Relaxed structures: R-3m Ba3V2O8(01-12) on F-43m BeTe(110)

1 cell of Ba3V2O8(01-12) on 2 of BeTe(110), with [2-1-10] along [001]; the film is strained by +1.9% and −1.8% in the plane and +0.0% along its normal. The learned potential PET-MAD placed the film on the substrate, for up to three pairs of terminations. DFT then relaxed up to 6 Å on each side of the interface, with the rest of the substrate held and the rest of the film rigid, and the same atoms of each slab alone.

The interface (12 Ba, 20 Be, 32 O, 20 Te and 8 V atoms), relaxed in r2SCAN+rVV10:
92
Lattice="0 5.6448 0 -7.983 0 0 0 0 51.2" pbc="T T F"
Te -7.978 1.301 6.893
Te -3.986 1.301 6.893
Be -5.982 2.413 7.534
Be -1.99 2.413 7.534
Be -7.981 0.013 8.975
Be -3.989 0.013 8.975
Te -5.985 4.237 9.057
Te -1.993 4.237 9.057
Te -7.981 1.399 11.022
Te -3.989 1.399 11.022
Be -5.985 2.812 11.048
Be -1.994 2.812 11.048
Be -3.991 0 13.018
Be 0 0 13.018
Te -5.987 4.234 13.018
Te -1.996 4.234 13.018
Te -3.991 1.411 15.014
Te 0 1.411 15.014
Be -5.987 2.822 15.014
Be -1.996 2.822 15.014
Be -3.991 0 17.01
Be 0 0 17.01
Te -5.987 4.234 17.01
Te -1.996 4.234 17.01
Te -3.991 1.411 19.005
Te 0 1.411 19.005
Be -5.987 2.822 19.005
Be -1.996 2.822 19.005
Te -5.984 4.259 20.948
Be -3.969 0.005 21.016
Te -1.997 4.223 20.995
Be -0.02 5.643 21.021
Be -6.023 2.75 22.818
Te -3.979 1.436 23.042
Te -0.008 1.399 23.038
Be -1.949 2.886 23.033
Te -6.112 4.064 24.774
Te -1.879 4.386 24.981
Be -4.161 5.561 25.003
Be -7.812 0.099 25.226
O -4.529 0.448 26.459
O -7.443 0.63 26.689
Ba -3.942 2.96 26.974
V -5.923 0.304 27.502
Ba -0.139 2.972 28.438
O -5.862 4.526 28.433
O -2.4 1.572 28.538
O -5.754 1.55 28.638
O -2.447 4.339 28.614
V -2.234 0.155 29.461
O -0.688 0.157 30.174
Ba -4.016 2.996 30.499
O -3.485 0.185 30.645
O -6.893 3.022 30.97
Ba -6.285 0.176 31.162
O -1.674 2.962 31.609
V -0.094 2.989 32.232
O -4.569 1.651 32.888
O -4.607 4.402 32.914
Ba -2.245 0.185 33.064
O -7.859 1.602 33.219
O -7.915 4.352 33.248
V -4.399 3.014 33.902
O -2.857 2.965 34.625
Ba -6.196 0.172 34.928
O -5.61 3.046 35.118
O -1.036 0.142 35.526
Ba -0.45 3.007 35.72
O -3.791 0.199 36.029
V -2.245 0.167 36.744
O -6.758 1.58 37.427
O -6.72 4.473 37.4
Ba -4.396 3.008 37.577
O -2.027 4.424 37.731
O -2.083 1.529 37.761
V -6.55 0.191 38.415
O -5.006 0.199 39.114
Ba -0.385 2.999 39.483
O -7.767 0.172 39.631
O -3.219 3.013 40.07
Ba -2.62 0.179 40.197
O -5.956 3.011 40.566
V -4.416 3.004 41.307
Ba -6.557 0.178 41.988
O -0.979 1.569 42.03
O -0.976 4.429 42.018
O -4.202 1.556 42.194
O -4.202 4.446 42.204
V -0.712 3.004 42.992
O -7.101 3.008 43.47
Ba -2.547 0.171 43.722
O -1.824 3.026 44.278

The strained slab of R-3m Ba3V2O8(01-12) alone (12 Ba, 32 O and 8 V atoms), relaxed in r2SCAN+rVV10:
52
Lattice="0 5.6448 0 -7.983 0 0 0 0 32" pbc="T T F"
O -4.807 5.587 7.043
Ba -4.074 2.967 7.577
O -7.499 5.342 7.797
V -5.941 0.048 8.299
O -5.805 1.609 9.087
O -2.414 1.649 9.128
O -2.486 4.404 9.136
Ba -0.088 3.147 9.354
O -5.576 4.44 9.445
V -2.234 0.196 10.025
O -0.687 0.115 10.751
Ba -3.993 3.016 11.135
O -3.427 0.227 11.266
O -6.827 3.011 11.71
Ba -6.241 0.199 11.833
O -1.611 2.981 12.215
V -0.069 3 12.919
O -4.544 1.661 13.575
O -4.582 4.413 13.602
Ba -2.219 0.196 13.752
O -7.833 1.613 13.906
O -7.89 4.362 13.936
V -4.374 3.025 14.59
O -2.832 2.976 15.312
Ba -6.17 0.183 15.615
O -5.584 3.057 15.805
O -1.01 0.153 16.213
Ba -0.425 3.018 16.407
O -3.765 0.21 16.716
V -2.22 0.177 17.432
O -6.733 1.591 18.114
O -6.695 4.484 18.087
Ba -4.371 3.019 18.264
O -2.058 1.54 18.448
O -2.002 4.435 18.419
V -6.525 0.202 19.102
O -4.981 0.21 19.801
Ba -0.36 3.01 20.17
O -7.741 0.183 20.318
O -3.194 3.024 20.757
Ba -2.595 0.19 20.884
O -5.931 3.022 21.254
V -4.391 3.015 21.994
Ba -6.531 0.189 22.676
O -0.954 1.58 22.718
O -0.951 4.44 22.705
O -4.177 1.567 22.881
O -4.177 4.457 22.892
V -0.687 3.015 23.679
O -7.075 3.019 24.157
Ba -2.521 0.182 24.41
O -1.799 3.037 24.965
